Relaxed point defects in CsO (Immm)

Each is one defect in a periodic cell, named by the atoms that it adds and removes. Nearby atoms may have rearranged, and its site needn't be the most stable one. Unless it was free, the lattice is the bulk crystal's, which may come from another functional.

One interstitial H atom (Cs24HO24, charge +1), loosely relaxed in r2SCAN+rVV10:
49
Lattice="0 7.4886 6.3815 0 -7.4886 6.3815 12.7644 0 0" pbc="T T T"
H 0.979 0.005 2.109
O 0.04 0.001 2.362
O 4.087 0.001 2.449
O 8.526 0.001 2.424
Cs 10.542 -1.94 3.188
Cs 6.36 -1.847 3.183
Cs 6.36 1.849 3.183
Cs 10.542 1.944 3.187
Cs 2.294 -2.077 3.295
Cs 2.298 2.082 3.296
O 0.091 0.004 3.853
O 8.521 0.001 3.931
O 4.16 0.001 3.954
O 6.372 -3.738 5.631
O 10.63 -3.695 5.605
O 6.372 3.74 5.63
O 10.632 3.698 5.605
O 2.136 -3.71 5.669
O 2.136 3.712 5.668
Cs 8.5 -5.608 6.347
Cs 12.735 -5.535 6.265
Cs 12.735 5.537 6.265
Cs 8.501 5.609 6.347
Cs 4.26 -5.615 6.365
Cs 0 -1.872 6.412
Cs 8.477 -1.869 6.401
Cs 0.001 1.875 6.412
Cs 8.478 1.872 6.401
Cs 4.261 5.616 6.366
Cs 4.289 -1.878 6.454
Cs 4.289 1.88 6.455
O 6.378 -3.763 7.139
O 10.637 -3.741 7.109
O 10.637 3.743 7.109
O 6.379 3.764 7.138
O 2.12 -3.789 7.17
O 2.121 3.79 7.169
O 4.261 0.001 8.829
O 8.508 0.001 8.812
O 12.754 0.001 8.8
Cs 10.609 -1.84 9.539
Cs 10.609 1.842 9.537
Cs 6.393 -1.864 9.585
Cs 2.138 -1.801 9.567
Cs 2.139 1.805 9.566
Cs 6.394 1.865 9.584
O 4.259 0.002 10.334
O 8.517 0.001 10.319
O 12.749 0.002 10.306

One interstitial H atom (Cs24HO24, charge -1), loosely relaxed in r2SCAN+rVV10:
49
Lattice="0 7.4886 6.3815 0 -7.4886 6.3815 12.7644 0 0" pbc="T T T"
O 1.963 -0.008 0.801
H 2.716 -0.003 1.413
O 4.205 -0.027 2.537
O 8.419 -0.025 2.468
Cs 1.924 1.838 3.231
Cs 6.284 1.883 3.181
Cs 6.291 -1.865 3.255
Cs 1.923 -1.802 3.293
Cs 10.587 -1.836 3.322
Cs 10.597 1.849 3.256
O 4.184 0.041 4.042
O 8.402 0.037 3.972
O 12.56 0.001 4.036
O 2.045 -3.655 5.695
O 6.365 -3.663 5.658
O 10.542 -3.705 5.677
O 2.046 3.705 5.686
O 6.366 3.719 5.653
O 10.54 3.753 5.667
Cs 4.148 -5.582 6.358
Cs 8.439 -5.605 6.407
Cs 12.751 -5.612 6.388
Cs 4.184 -1.883 6.449
Cs 12.667 1.832 6.409
Cs 4.188 1.866 6.386
Cs 8.458 1.852 6.381
Cs 4.16 5.561 6.435
Cs 8.459 -1.869 6.461
Cs 12.669 -1.847 6.477
Cs 8.439 5.592 6.468
Cs 12.742 5.587 6.464
O 10.544 -3.786 7.182
O 2.063 -3.689 7.2
O 6.352 -3.739 7.163
O 2.065 3.628 7.19
O 6.359 3.669 7.158
O 10.537 3.713 7.172
O 4.194 -0.018 8.804
O 8.415 -0.03 8.869
O 12.651 -0.018 8.854
Cs 6.295 -1.865 9.643
Cs 2.043 1.87 9.608
Cs 6.307 1.884 9.576
Cs 10.551 1.888 9.59
Cs 10.558 -1.869 9.661
Cs 2.043 -1.829 9.691
O 4.201 0.044 10.308
O 8.409 0.034 10.375
O 12.647 0.043 10.356

One interstitial H atom (Cs24HO24, atomic moments summing to 0.9 μB), relaxed in r2SCAN+rVV10:
49
Lattice="0 7.4886 6.3815 0 -7.4886 6.3815 12.7644 0 0" pbc="T T T"
O 4.291 -0.047 2.243
O 8.489 -0.086 2.392
O 12.653 0.066 2.42
Cs 6.41 1.914 3.007
Cs 10.572 1.895 2.951
Cs 10.663 -1.826 3.143
Cs 2.026 1.832 3.104
Cs 6.354 -1.867 3.176
Cs 2.028 -1.673 3.375
O 4.319 0.124 3.708
O 8.503 0.064 3.882
O 10.533 -3.76 5.525
O 6.35 -3.699 5.522
O 2.033 3.826 5.534
O 6.351 3.849 5.539
O 2.057 -3.779 5.584
O 10.54 3.935 5.585
O 1.94 -0.057 5.869
Cs 4.202 1.811 6.136
Cs 4.213 -5.65 6.229
Cs 8.418 -5.662 6.16
Cs 8.464 1.905 6.209
Cs 12.604 1.91 6.16
Cs 12.701 -5.714 6.261
Cs 12.635 -1.994 6.426
Cs 4.2 -1.889 6.367
Cs 8.451 -1.896 6.361
Cs 4.165 5.568 6.389
Cs 8.414 5.658 6.403
Cs 12.739 5.665 6.442
H 1.837 -0.001 6.832
O 6.369 -3.853 7.006
O 10.51 -3.918 7.01
O 2.033 3.649 7.005
O 6.343 3.69 7.023
O 2.063 -3.879 7.059
O 10.546 3.772 7.07
O 8.432 -0.062 8.696
O 12.701 -0.052 8.724
O 4.182 -0.056 8.764
Cs 2.051 1.933 9.357
Cs 6.291 1.898 9.378
Cs 10.576 1.905 9.401
Cs 2.056 -1.855 9.536
Cs 6.315 -1.854 9.553
Cs 10.559 -1.835 9.605
O 4.184 0.08 10.247
O 8.42 0.102 10.186
O 12.701 0.085 10.211
